Relaxed point defects in Mg4ZnSe5 (R3m)

Each is one defect in a periodic cell, named by the atoms that it adds and removes. Nearby atoms may have rearranged, and its site needn't be the most stable one. Unless it was free, the lattice is the bulk crystal's, which may come from another functional.

Se in place of one Mg atom (Mg27Se36Zn7, charge -1, atomic moments summing to 0.6 μB), relaxed in r2SCAN+rVV10:
70
Lattice="-8.2926 -7.1816 0 2.0732 -10.7724 0 0 -2.3939 16.9885" pbc="T T T"
Mg -6.244 -10.796 0.006
Mg -2.115 -10.804 -0.001
Mg -0.042 -7.202 0.055
Se -0.013 -11.988 0.847
Se -6.233 -15.583 0.881
Se -4.174 -12.006 0.901
Se -6.231 -8.397 0.875
Se -2.115 -8.416 0.905
Se -4.153 -4.818 0.866
Se -0.029 -4.801 0.905
Mg -6.197 -15.597 3.449
Mg 0.036 -11.983 3.411
Mg -6.198 -8.4 3.439
Mg -4.121 -4.816 3.437
Mg -4.137 -12.001 3.461
Mg -2.065 -8.418 3.468
Mg 0.013 -4.812 3.465
Se -6.207 -13.202 4.307
Se -2.034 -13.185 4.265
Se -4.136 -9.611 4.315
Se 0.023 -9.605 4.301
Se -6.188 -6.012 4.293
Se -2.055 -6.021 4.311
Se 0.023 -2.414 4.282
Zn -2.021 -13.18 6.721
Zn 0.047 -2.302 6.743
Zn -4.193 -16.858 6.76
Zn -6.194 -13.173 6.773
Zn 0.149 -9.672 6.768
Zn -4.099 -9.612 6.777
Zn -2.046 -6.018 6.771
Se -4.092 -14.394 7.428
Se -6.19 -10.79 7.491
Se -2.01 -10.802 7.5
Se -4.111 -7.221 7.499
Se 0.044 -7.225 7.491
Se -2.022 -3.61 7.464
Se -6.166 -17.993 7.604
Mg -3.898 -14.226 9.946
Mg 0.033 -7.115 10.044
Mg -2.023 -3.621 10.023
Mg -6.222 -10.702 10.06
Mg -2.018 -10.721 10.071
Mg -4.154 -7.218 10.071
Se -2.012 -15.586 10.937
Se -4.121 -11.876 10.934
Se -6.223 -8.342 10.939
Se -2.007 -8.337 10.963
Se 0.019 -4.739 10.972
Se -6.637 -17.316 11.099
Se -6.027 -14.881 11.114
Se -0.173 -12.121 11.079
Mg -6.294 -15.732 13.506
Mg -2.108 -15.56 13.501
Mg -4.229 -12.036 13.503
Mg -6.262 -8.387 13.456
Mg -2.137 -8.407 13.525
Mg -0.006 -4.821 13.534
Mg -0.057 -11.985 13.588
Se -4.15 -16.789 14.423
Se -2.147 -13.197 14.443
Se -4.207 -9.625 14.39
Se -2.11 -6.002 14.396
Se -0.024 -2.415 14.413
Se -6.271 -13.253 14.464
Se -0.108 -9.6 14.507
Mg -4.166 -9.603 16.946
Mg -4.16 -16.783 16.973
Mg -2.09 -6.007 16.955
Mg -0.007 -2.411 16.961

Se in place of one Mg atom (Mg27Se36Zn7, charge -3, atomic moments summing to 0.7 μB), loosely relaxed in r2SCAN+rVV10:
70
Lattice="-8.2926 -7.1816 0 2.0732 -10.7724 0 0 -2.3939 16.9885" pbc="T T T"
Mg -2.291 -3.352 0.033
Mg -6.144 -11.887 0.076
Mg -4.646 -7.571 0.324
Se -3.627 -12.432 0.68
Se -6.418 -14.533 0.791
Se 0.265 -11.808 0.816
Se -0.361 -4.765 0.793
Se -2.242 -8.5 0.922
Se -4.004 -5.025 0.925
Se -6.991 -6.756 1.162
Se -5.738 -9.757 1.357
Mg -4.287 -11.566 3.048
Mg -6.07 -15.544 3.13
Mg -0.003 -11.862 3.312
Mg -6.275 -8.162 3.29
Mg 0.079 -4.64 3.301
Mg -4.128 -4.616 3.44
Mg -2.038 -8.252 3.461
Se -6.143 -13.057 4.209
Se -2.153 -12.939 4.228
Se 0.102 -9.44 4.235
Se -2.011 -5.828 4.309
Se -0.01 -2.267 4.313
Se -4.079 -16.582 4.448
Se -4.124 -9.348 4.418
Zn -6.162 -13.018 6.625
Zn -2.045 -13.025 6.644
Zn 0.058 -9.451 6.67
Zn -2.029 -5.876 6.723
Zn 0.015 -2.286 6.715
Zn -4.088 -16.587 6.832
Zn -4.089 -9.454 6.789
Se -6.183 -17.846 7.524
Se -6.202 -10.674 7.539
Se -2.009 -10.663 7.547
Se 0.056 -7.077 7.506
Se -2.064 -3.488 7.52
Se -4.112 -14.192 7.563
Se -4.091 -7.062 7.591
Mg -6.24 -17.962 10.075
Mg -4.186 -14.309 10.118
Mg -6.279 -10.8 10.098
Mg -2.121 -10.766 10.113
Mg -4.182 -7.159 10.132
Mg -0.051 -7.193 10.085
Mg -2.094 -3.599 10.09
Se -0.029 -11.97 10.942
Se -6.253 -15.571 10.962
Se -2.121 -15.532 10.991
Se -6.248 -8.403 10.968
Se -2.132 -8.381 11.032
Se -0.045 -4.825 11.027
Se -4.199 -11.942 11.067
Mg -6.325 -15.713 13.548
Mg 0 -12.104 13.527
Mg -2.196 -15.617 13.579
Mg -6.367 -8.574 13.562
Mg -2.299 -8.478 13.639
Mg -4.287 -12.081 13.687
Mg -0.073 -4.864 13.677
Se -0.174 -9.677 14.337
Se -4.227 -16.928 14.361
Se -2.127 -13.213 14.374
Se -2.218 -6.058 14.421
Se -6.315 -13.388 14.519
Se -0.094 -2.502 14.458
Se -4.322 -9.717 14.613
Mg -0.437 -9.517 16.902
Mg -4.089 -17.305 16.965
Mg -1.863 -13.217 16.968

Mg in place of one Se atom (Mg29Se34Zn7, charge +2), relaxed in r2SCAN+rVV10:
70
Lattice="-8.2926 -7.1816 0 2.0732 -10.7724 0 0 -2.3939 16.9885" pbc="T T T"
Se -6.198 -15.599 0.813
Se -0.05 -11.982 0.81
Se -4.269 -11.895 0.818
Se -6.229 -8.529 0.826
Se -2.057 -8.337 0.808
Se -4.155 -4.792 0.818
Se 0.127 -4.717 0.822
Mg -6.213 -10.776 2.302
Mg 0.12 -11.936 3.349
Mg -2.111 -8.492 3.347
Mg -6.301 -15.469 3.351
Mg -3.872 -12.14 3.448
Mg -4.145 -4.782 3.366
Mg -6.21 -8.066 3.454
Mg -0.278 -4.925 3.453
Se -6.227 -13.014 4.138
Se -4.268 -9.666 4.139
Se 0.132 -2.453 4.152
Se -4.203 -16.541 4.309
Se -1.847 -13.219 4.318
Se 0.001 -9.571 4.254
Se -2.228 -6.141 4.311
Zn -6.222 -13.119 6.704
Zn -4.17 -9.599 6.706
Zn 0.003 -9.573 6.718
Zn 0.032 -2.395 6.714
Zn -4.154 -16.723 6.777
Zn -2.03 -13.168 6.788
Zn -2.098 -6.002 6.781
Se -6.216 -17.962 7.449
Se 0.023 -7.172 7.43
Se -4.147 -14.322 7.454
Se -6.216 -10.767 7.47
Se -2.082 -10.765 7.453
Se -4.174 -7.217 7.454
Se -2.02 -3.608 7.477
Mg -4.129 -14.356 10.045
Mg -4.148 -7.195 10.047
Mg 0.006 -7.19 10.028
Mg -6.231 -17.942 10.055
Mg -6.217 -10.762 10.064
Mg -2.091 -10.787 10.059
Mg -2.023 -3.598 10.082
Se -2.046 -15.564 10.902
Se -6.207 -15.533 10.941
Se -0.001 -11.97 10.933
Se -6.231 -8.366 10.923
Se -2.069 -8.39 10.912
Se -4.17 -11.983 10.967
Se 0.046 -4.821 10.974
Mg -2.005 -15.561 13.468
Mg -6.21 -15.422 13.495
Mg -4.278 -12.044 13.517
Mg 0.013 -11.978 13.495
Mg -2.102 -8.458 13.474
Mg -6.259 -8.327 13.48
Mg 0.127 -4.887 13.528
Se -4.151 -16.674 14.365
Se -2.121 -13.152 14.365
Se -4.229 -9.624 14.374
Se 0.055 -9.538 14.371
Se -2.01 -6.051 14.371
Se 0.024 -2.458 14.378
Mg -6.229 -13.165 16.148
Mg -4.16 -16.749 16.911
Mg -2.097 -13.122 16.909
Mg -4.16 -9.588 16.918
Mg 0.048 -9.576 16.915
Mg -2.073 -5.992 16.913
Mg -0.034 -2.437 16.918

Mg in place of one Se atom (Mg29Se34Zn7, charge +4), relaxed in r2SCAN+rVV10:
70
Lattice="-8.2926 -7.1816 0 2.0732 -10.7724 0 0 -2.3939 16.9885" pbc="T T T"
Se -6.196 -15.593 0.82
Se -0.042 -11.974 0.815
Se -2.051 -8.341 0.82
Se -4.151 -4.789 0.801
Se -4.243 -11.915 0.908
Se -6.218 -8.493 0.909
Se 0.095 -4.733 0.909
Mg -6.223 -10.78 2.691
Mg 0.129 -11.917 3.346
Mg -4.147 -4.788 3.346
Mg -6.31 -15.464 3.353
Mg -2.107 -8.51 3.353
Mg -3.861 -12.167 3.587
Mg -6.195 -8.034 3.588
Mg -0.322 -4.95 3.59
Se -6.242 -13.026 4.197
Se -4.259 -9.669 4.184
Se 0.007 -9.566 4.227
Se 0.126 -2.452 4.174
Se -4.207 -16.49 4.312
Se -1.799 -13.241 4.296
Se -2.286 -6.182 4.319
Zn -4.16 -9.592 6.739
Zn 0.011 -9.565 6.674
Zn 0.037 -2.409 6.72
Zn -4.155 -16.718 6.773
Zn -2.028 -13.174 6.75
Zn -6.229 -13.131 6.765
Zn -2.118 -6.017 6.778
Se -6.222 -17.979 7.378
Se -4.135 -14.323 7.426
Se -2.057 -10.769 7.382
Se 0.002 -7.182 7.397
Se -2.029 -3.609 7.418
Se -6.21 -10.764 7.458
Se -4.188 -7.218 7.456
Mg -6.258 -18.007 9.933
Mg -2.032 -10.796 9.937
Mg -4.081 -14.404 9.985
Mg -6.207 -10.705 10.023
Mg -4.156 -7.202 10.023
Mg -0.062 -7.221 9.964
Mg -2.055 -3.565 9.967
Se -6.221 -15.568 10.75
Se -4.143 -11.989 10.798
Se 0.033 -4.812 10.81
Se -2.014 -15.574 10.903
Se -2.094 -8.431 10.906
Se -6.253 -8.337 10.932
Se -0.001 -11.981 10.999
Mg -6.244 -16.17 13.132
Mg -3.584 -11.665 13.166
Mg -0.521 -4.464 13.176
Mg -2.103 -15.591 13.438
Mg -2.089 -8.331 13.44
Mg -6.171 -8.367 13.461
Mg 0.014 -11.965 13.58
Se -4.172 -16.716 14.395
Se -2.085 -13.214 14.411
Se -4.148 -9.585 14.403
Se -0.024 -9.52 14.404
Se -2.059 -5.982 14.401
Se 0.07 -2.392 14.419
Mg -6.222 -13.168 16.801
Mg -4.164 -16.76 16.958
Mg -2.091 -13.116 16.972
Mg -4.132 -9.585 16.965
Mg 0.052 -9.584 16.968
Mg -2.078 -5.971 16.964
Mg -0.035 -2.43 16.978

Mg in place of one Se atom (Mg29Se34Zn7, charge -2), relaxed in r2SCAN+rVV10:
70
Lattice="-8.2926 -7.1816 0 2.0732 -10.7724 0 0 -2.3939 16.9885" pbc="T T T"
Mg -6.263 -10.743 0.005
Mg 2.034 -10.717 0.009
Mg -0.027 -7.136 0.008
Mg -4.253 -14.289 0.076
Mg -4.206 -7.139 0.054
Mg -2.136 -3.546 0.063
Se -4.156 -11.873 0.811
Se -6.295 -15.537 0.884
Se -0.041 -11.905 0.863
Se -6.273 -8.348 0.888
Se -2.115 -8.319 0.884
Se -4.227 -4.733 0.876
Se -0.059 -4.739 0.859
Mg -4.517 -12.378 3.425
Mg -6.221 -14.754 3.494
Mg 0.073 -11.759 3.451
Mg -6.231 -8.383 3.493
Mg -2.172 -8.422 3.486
Mg 0.166 -4.976 3.498
Mg -4.295 -4.664 3.471
Se -4.225 -9.802 4.223
Se 0.113 -9.312 4.24
Se -2.249 -5.982 4.225
Se -0.044 -2.397 4.239
Se -4.262 -16.726 4.296
Se -1.986 -13.019 4.272
Zn -4.855 -14.078 5.681
Mg -7.066 -12.879 6.127
Zn -4.051 -16.914 6.71
Zn -1.774 -13.194 6.685
Zn -4.116 -9.711 6.656
Zn -0.009 -9.522 6.664
Zn -2.167 -6.041 6.658
Zn 0.123 -2.309 6.671
Se -6.221 -17.903 7.48
Se -2.005 -10.833 7.475
Se -6.199 -10.727 7.519
Se -4.123 -7.36 7.486
Se -1.85 -3.637 7.477
Se -0.246 -7.271 7.637
Se -3.509 -14.67 7.699
Mg -6.217 -17.945 10.031
Mg -6.236 -10.752 10.05
Mg -2.069 -10.769 10.028
Mg -4.143 -7.186 10.046
Mg -2.082 -3.613 10.024
Mg -4.099 -14.379 10.122
Mg -0.06 -7.192 10.139
Se 0.005 -11.978 10.928
Se -6.219 -15.551 10.962
Se -4.151 -11.96 10.953
Se -6.227 -8.359 10.984
Se -2.117 -8.415 11.039
Se -0.003 -4.782 10.984
Se -2.028 -15.595 11.055
Mg -6.232 -15.55 13.532
Mg -0.002 -11.955 13.494
Mg -4.166 -11.949 13.522
Mg -6.239 -8.346 13.549
Mg -0.029 -4.777 13.539
Mg -2.08 -15.561 13.599
Mg -2.117 -8.376 13.589
Se -6.239 -13.15 14.4
Se -2.075 -13.133 14.387
Se -0.017 -9.571 14.405
Se -0.017 -2.382 14.409
Se -4.172 -16.737 14.456
Se -4.19 -9.573 14.459
Se -2.082 -5.98 14.466
Mg -2.1 -13.087 16.969

Mg in place of one Se atom (Mg29Se34Zn7, charge -1, atomic moments summing to 0.3 μB), relaxed in r2SCAN+rVV10:
70
Lattice="-8.2926 -7.1816 0 2.0732 -10.7724 0 0 -2.3939 16.9885" pbc="T T T"
Mg -4.242 -14.299 0.025
Mg -6.266 -10.73 0.002
Mg -2.137 -10.717 0.009
Mg 2.026 -10.689 0.041
Mg -4.197 -7.13 0.015
Mg -0.036 -7.141 -0.001
Mg -2.134 -3.532 0.025
Se -0.065 -4.736 0.838
Se -6.284 -15.494 0.938
Se -4.197 -11.909 0.882
Se -0.053 -11.904 0.878
Se -6.268 -8.328 0.888
Se -2.124 -8.328 0.882
Se -4.218 -4.728 0.865
Mg 0.109 -4.923 3.432
Mg -4.223 -4.71 3.44
Mg -6.293 -14.821 3.531
Mg -4.576 -12.259 3.48
Mg -0.003 -11.81 3.453
Mg -2.172 -8.424 3.467
Mg -6.277 -8.337 3.473
Se -4.258 -9.737 4.242
Se -0.071 -2.387 4.248
Se -4.259 -16.654 4.303
Se -2.101 -13.065 4.299
Se 0.081 -9.365 4.255
Se -2.199 -5.995 4.251
Zn -4.694 -14.115 5.647
Mg -6.928 -12.855 6.014
Zn -4.032 -16.939 6.732
Zn -1.795 -13.2 6.729
Zn -4.102 -9.709 6.679
Zn 0.007 -9.542 6.685
Zn -2.126 -6.051 6.69
Zn 0.097 -2.328 6.69
Se -6.202 -17.923 7.485
Se -6.198 -10.761 7.477
Se -1.995 -10.833 7.48
Se -4.091 -7.362 7.492
Se -0.112 -7.226 7.543
Se -1.87 -3.648 7.489
Se -3.54 -14.686 7.729
Mg -6.238 -10.78 10.034
Mg -2.064 -10.775 10.046
Mg -6.224 -17.957 10.05
Mg -4.149 -7.192 10.064
Mg -0.03 -7.174 10.086
Mg -2.08 -3.615 10.052
Mg -4.112 -14.382 10.171
Se 0 -11.987 10.949
Se -6.232 -15.561 10.957
Se -4.15 -11.958 10.951
Se -6.23 -8.385 10.959
Se -2.086 -8.398 10.988
Se 0.001 -4.786 10.983
Se -2.032 -15.599 11.053
Mg -6.248 -15.543 13.529
Mg -0.018 -11.964 13.52
Mg -4.166 -11.941 13.523
Mg -6.248 -8.356 13.529
Mg -2.1 -8.364 13.55
Mg -0.019 -4.759 13.547
Mg -2.083 -15.557 13.595
Se -4.182 -16.741 14.432
Se -6.233 -13.145 14.409
Se -2.097 -13.142 14.419
Se -4.178 -9.555 14.429
Se -0.023 -9.572 14.41
Se -2.078 -5.973 14.445
Se -0.02 -2.368 14.443

Zn in place of one Se atom (Mg28Se34Zn8, charge +4), relaxed in r2SCAN+rVV10:
70
Lattice="-8.2926 -7.1816 0 2.0732 -10.7724 0 0 -2.3939 16.9885" pbc="T T T"
Mg -2.077 -10.78 0.045
Mg -4.153 -7.178 0.025
Mg -2.055 -3.573 0.026
Mg -4.099 -14.39 0.073
Mg 2.061 -10.752 0.055
Mg -6.209 -10.7 0.07
Mg -0.058 -7.211 0.072
Se 0.021 -4.79 0.848
Se -6.223 -15.532 0.886
Se -4.157 -11.979 0.876
Se 0.001 -11.965 0.895
Se -2.111 -8.396 0.92
Se -6.228 -8.333 0.926
Se -4.101 -4.794 0.896
Mg -6.219 -15.562 3.409
Mg -4.141 -11.964 3.399
Mg -0.029 -11.987 3.4
Mg -6.208 -8.392 3.439
Mg -2.095 -8.389 3.434
Mg -4.114 -4.821 3.402
Mg 0.014 -4.769 3.364
Se -6.219 -13.159 4.283
Se -2.082 -13.2 4.313
Se -4.148 -9.592 4.322
Se -0.005 -9.59 4.288
Se -6.206 -5.988 4.289
Se -2.034 -5.984 4.319
Se -0.017 -2.395 4.311
Zn -1.762 -12.983 6.625
Zn -6.188 -12.917 6.628
Zn -0.241 -9.656 6.63
Zn -6.011 -6.148 6.632
Zn -2.385 -5.819 6.634
Zn -0.004 -2.817 6.616
Zn -4.148 -9.581 6.693
Se -6.226 -17.909 7.497
Se -4.169 -14.403 7.501
Se 0.039 -7.176 7.499
Se -2.137 -10.793 7.607
Se -6.196 -10.711 7.612
Se -4.093 -7.248 7.609
Se -2.08 -3.604 7.655
Zn -6.219 -15.561 7.773
Mg -6.241 -18.522 9.955
Mg -3.642 -14.091 9.959
Mg -0.49 -6.88 9.963
Mg -6.173 -10.773 10.187
Mg -2.091 -10.733 10.182
Mg -4.176 -7.22 10.185
Mg -2.07 -3.592 10.29
Se -2.062 -15.617 11.06
Se -4.14 -11.961 11.062
Se -0.053 -11.951 11.062
Se -6.222 -8.382 11.065
Se -2.083 -8.382 11.062
Se 0.051 -4.753 11.064
Mg -2.08 -15.524 13.667
Mg -4.1 -11.954 13.663
Mg 0.022 -11.98 13.669
Mg -6.243 -8.409 13.667
Mg -2.101 -8.336 13.665
Mg -0.023 -4.786 13.671
Mg -6.228 -15.547 14.282
Se -4.114 -16.785 14.472
Se -2.055 -13.153 14.473
Se -6.204 -13.1 14.471
Se -4.149 -9.567 14.451
Se -0.056 -9.589 14.472
Se -2.089 -5.962 14.457
Se -0.004 -2.404 14.482

Zn in place of one Se atom (Mg28Se34Zn8, charge -2), loosely relaxed in r2SCAN+rVV10:
70
Lattice="-8.2926 -7.1816 0 2.0732 -10.7724 0 0 -2.3939 16.9885" pbc="T T T"
Mg -6.267 -10.766 0.032
Mg -2.156 -10.726 0.04
Mg -0.082 -7.149 0.009
Mg -4.251 -14.285 0.079
Mg -4.216 -7.146 0.067
Se -6.311 -15.598 0.729
Se -0.138 -4.723 0.754
Se -4.201 -11.908 0.925
Se -0.074 -11.928 0.897
Se -6.279 -8.374 0.904
Se -2.141 -8.341 0.921
Se -4.244 -4.745 0.901
Mg -5.913 -15.199 3.281
Mg -0.369 -4.817 3.336
Mg 0.085 -11.745 3.494
Mg -6.175 -8.546 3.504
Mg -2.144 -8.468 3.524
Mg -4.41 -4.697 3.508
Mg -4.316 -12.561 3.587
Se -1.897 -13.102 4.343
Se -4.163 -9.9 4.287
Se 0.162 -9.316 4.253
Se -6.301 -6.151 4.339
Se -2.399 -6.053 4.294
Se -0.061 -2.404 4.282
Zn -6.754 -13.03 4.498
Zn -5.639 -13.092 6.533
Zn -4.094 -9.609 6.725
Zn 0.073 -9.504 6.714
Zn -1.976 -6.036 6.714
Zn 0.14 -2.415 6.728
Zn -4.061 -16.817 6.766
Zn -1.885 -13.201 6.772
Se -6.172 -17.964 7.516
Se -1.966 -10.785 7.491
Se -4.06 -7.235 7.518
Se 0.084 -7.171 7.485
Se -1.912 -3.634 7.521
Se -3.848 -14.479 7.643
Se -6.11 -10.668 7.633
Mg -2.029 -10.774 10.039
Mg 0.011 -7.197 10.002
Mg -6.186 -17.954 10.062
Mg -4.081 -14.381 10.148
Mg -6.178 -10.721 10.132
Mg -4.116 -7.195 10.064
Mg -2.019 -3.614 10.065
Se -6.201 -15.558 10.977
Se -2.003 -15.583 11.024
Se -4.097 -11.961 10.999
Se 0.034 -11.985 10.968
Se -2.048 -8.394 10.983
Se -6.191 -8.333 11.049
Se 0.05 -4.812 10.975
Mg -6.248 -15.548 13.537
Mg -0.011 -11.961 13.529
Mg -2.11 -8.366 13.535
Mg -0.015 -4.805 13.518
Mg -2.105 -15.533 13.563
Mg -4.159 -11.942 13.556
Mg -6.239 -8.332 13.6
Se -6.23 -13.154 14.43
Se -2.085 -13.137 14.444
Se -0.037 -9.567 14.406
Se -2.11 -5.966 14.406
Se -0.017 -2.415 14.395
Se -4.174 -16.71 14.465
Se -4.171 -9.556 14.471
Mg 2.011 -13.205 16.967
Mg -2.212 -5.921 16.972

Zn in place of one Se atom (Mg28Se34Zn8, charge -4), loosely relaxed in r2SCAN+rVV10:
70
Lattice="-8.2926 -7.1816 0 2.0732 -10.7724 0 0 -2.3939 16.9885" pbc="T T T"
Mg -6.229 -10.735 0.009
Se -6.232 -15.541 0.84
Se 0.017 -11.942 0.838
Se -2.08 -8.36 0.848
Se -4.175 -4.756 0.828
Se -4.142 -11.957 0.86
Se -6.218 -8.336 0.895
Se -0.008 -4.795 0.857
Mg -6.227 -15.494 3.435
Mg 0.051 -11.966 3.42
Mg -2.087 -8.403 3.442
Mg 0.068 -4.888 3.449
Mg -4.181 -4.775 3.407
Mg -4.234 -12.028 3.465
Mg -6.208 -8.379 3.475
Se -2.045 -13.141 4.189
Se -2.116 -5.988 4.212
Se 0.023 -2.456 4.22
Se -4.16 -16.752 4.263
Se -4.144 -9.607 4.295
Se 0.005 -9.581 4.252
Se -6.22 -13.207 4.367
Zn -1.991 -13.212 6.68
Zn -2.16 -6.041 6.717
Zn 0.151 -2.479 6.738
Zn -4.167 -16.742 6.792
Zn -4.203 -9.672 6.831
Zn -0.024 -9.576 6.78
Se -6.23 -18.041 7.347
Se -1.984 -3.614 7.415
Se -3.865 -14.451 7.526
Se -6.18 -10.908 7.497
Se -2.056 -10.837 7.463
Se -4.222 -7.257 7.472
Se -0.259 -7.276 7.53
Zn -6.201 -13.99 8.662
Mg -6.15 -17.691 9.951
Mg -6.148 -11.043 10.048
Mg -1.932 -10.596 10.036
Mg -4.465 -7.102 10.046
Mg -1.993 -3.473 9.987
Mg -3.969 -14.417 10.236
Mg -0.196 -7.275 10.212
Zn -6.217 -15.326 10.673
Se 0.075 -11.885 10.89
Se -6.352 -8.564 10.901
Se -1.835 -15.562 10.983
Se -3.903 -11.88 10.956
Se -2.384 -8.293 10.975
Se -0.076 -4.747 10.968
Mg -6.203 -15.294 13.135
Mg 0.013 -11.876 13.424
Mg -6.238 -8.33 13.417
Mg -2.119 -15.522 13.483
Mg -4.155 -11.938 13.453
Mg -2.059 -8.337 13.47
Mg -0.02 -4.758 13.475
Se -4.207 -16.709 14.353
Se -2.049 -13.11 14.397
Se -4.158 -9.527 14.403
Se 0.046 -9.49 14.352
Se -2.099 -5.945 14.435
Se -0.018 -2.347 14.392
Se -6.226 -13.027 14.49
Mg -6.206 -20.318 16.926
Mg -4.179 -16.731 16.881
Mg -2.076 -13.148 16.941
Mg -4.159 -9.551 16.935
Mg -0.006 -9.565 16.88
Mg -2.071 -5.971 16.967

Zn in place of one Se atom (Mg28Se34Zn8, charge +3, atomic moments summing to 0.4 μB), relaxed in r2SCAN+rVV10:
70
Lattice="-8.2926 -7.1816 0 2.0732 -10.7724 0 0 -2.3939 16.9885" pbc="T T T"
Mg -2.073 -10.778 0.03
Mg 2.059 -10.762 0.041
Mg -4.153 -7.179 0.009
Mg -2.061 -3.578 0.013
Mg -4.1 -14.392 0.068
Mg -6.21 -10.714 0.065
Mg -0.054 -7.203 0.068
Se -6.224 -15.54 0.871
Se -4.151 -11.979 0.872
Se -0.003 -11.973 0.899
Se -2.11 -8.395 0.911
Se -6.226 -8.342 0.914
Se -4.102 -4.8 0.903
Se 0.014 -4.784 0.862
Mg -6.222 -15.56 3.412
Mg -4.137 -11.964 3.412
Mg -0.028 -11.987 3.427
Mg -6.212 -8.39 3.444
Mg -2.095 -8.384 3.443
Mg -4.115 -4.814 3.432
Mg 0.007 -4.764 3.398
Se -6.218 -13.158 4.265
Se -2.089 -13.196 4.333
Se -4.149 -9.588 4.316
Se -0.006 -9.586 4.273
Se -6.211 -5.987 4.272
Se -2.033 -5.988 4.333
Se -0.013 -2.382 4.328
Zn -4.029 -16.849 6.642
Zn -6.199 -13.027 6.637
Zn -0.142 -9.623 6.643
Zn -1.879 -13.037 6.694
Zn -4.146 -9.572 6.708
Zn -2.273 -5.869 6.694
Zn 0.016 -2.661 6.685
Se -6.228 -17.885 7.479
Se -4.198 -14.415 7.481
Se 0.058 -7.197 7.474
Se -6.19 -10.755 7.574
Se -2.105 -10.768 7.573
Se -4.126 -7.215 7.567
Se -2.072 -3.589 7.618
Zn -6.226 -15.565 8.481
Mg -6.227 -18.239 10.007
Mg -3.897 -14.223 10.007
Mg -0.252 -7.032 10.005
Mg -2.091 -10.782 10.142
Mg -6.214 -10.75 10.143
Mg -4.134 -7.195 10.141
Mg -2.068 -3.591 10.213
Se -2.085 -15.583 11.025
Se -4.173 -11.975 11.019
Se -0.012 -11.946 11.032
Se -2.056 -8.404 11.018
Se -6.216 -8.349 11.021
Se 0.035 -4.788 11.03
Mg -2.072 -15.526 13.615
Mg -4.108 -11.957 13.607
Mg 0.021 -11.986 13.621
Mg -6.238 -8.41 13.61
Mg -2.101 -8.346 13.605
Mg -0.025 -4.788 13.619
Mg -6.224 -15.556 14.24
Se -4.148 -9.571 14.43
Se -2.087 -5.972 14.439
Se -4.104 -16.79 14.461
Se -2.06 -13.154 14.453
Se -6.208 -13.106 14.46
Se -0.057 -9.594 14.462
Se 0 -2.406 14.462

Zn in place of one Se atom (Mg28Se34Zn8, charge -1, atomic moments summing to 0.3 μB), loosely relaxed in r2SCAN+rVV10:
70
Lattice="-8.2926 -7.1816 0 2.0732 -10.7724 0 0 -2.3939 16.9885" pbc="T T T"
Mg -4.239 -14.316 0.033
Mg -4.206 -7.18 0.01
Mg -6.248 -10.817 0.071
Mg -2.2 -10.837 0.127
Se -6.308 -15.604 0.747
Se -0.095 -4.823 0.795
Se -0.059 -12.01 0.883
Se -6.267 -8.397 0.89
Se -2.148 -8.404 0.886
Se -4.24 -4.782 0.868
Se -4.258 -12.017 1.122
Mg -6.319 -15.33 3.298
Mg -0.247 -4.952 3.351
Mg -4.345 -4.773 3.448
Mg 0.015 -11.993 3.46
Mg -2.168 -8.489 3.469
Mg -6.255 -8.406 3.479
Mg -4.436 -12.302 3.844
Se 0.004 -9.579 4.232
Se -4.328 -16.755 4.281
Se -2.058 -13.179 4.34
Se -4.233 -9.711 4.333
Se -2.346 -6.071 4.251
Se -0.016 -2.502 4.273
Zn -6.782 -13.219 4.819
Zn -5.328 -12.68 6.581
Zn -4.108 -16.717 6.719
Zn 0.048 -9.516 6.691
Zn -1.978 -5.99 6.673
Zn 0.141 -2.387 6.723
Zn -1.884 -13.193 6.777
Zn -4.063 -9.469 6.768
Se 0.16 -7.113 7.265
Se -6.174 -17.935 7.485
Se -1.989 -10.759 7.482
Se -4.079 -7.105 7.498
Se -1.901 -3.607 7.505
Se -3.868 -14.401 7.666
Se -6.074 -10.538 7.717
Mg 0.089 -7.145 9.853
Mg -2.015 -10.756 10.042
Mg -6.179 -17.941 10.053
Mg -4.107 -7.152 10.059
Mg -1.998 -3.598 10.068
Mg -4.055 -14.352 10.186
Mg -6.15 -10.697 10.226
Se -6.195 -15.533 10.932
Se -1.987 -8.336 10.868
Se -1.978 -15.557 11.038
Se 0.044 -11.976 10.962
Se -4.064 -11.939 11.038
Se 0.071 -4.815 10.957
Se -6.175 -8.288 11.054
Mg -2.085 -8.372 13.438
Mg -6.248 -15.548 13.501
Mg -0.024 -12.006 13.531
Mg 0.015 -4.83 13.52
Mg -2.072 -15.55 13.581
Mg -4.132 -11.965 13.596
Mg -6.234 -8.336 13.603
Se -0.034 -9.591 14.348
Se -4.141 -9.55 14.425
Se -2.075 -6.006 14.4
Se -0.009 -2.431 14.396
Se -4.173 -16.706 14.452
Se -6.207 -13.179 14.469
Se -2.084 -13.178 14.523
Mg -0.099 -9.613 16.915
Mg -2.162 -6.005 16.96
Mg -0.062 -2.458 16.964
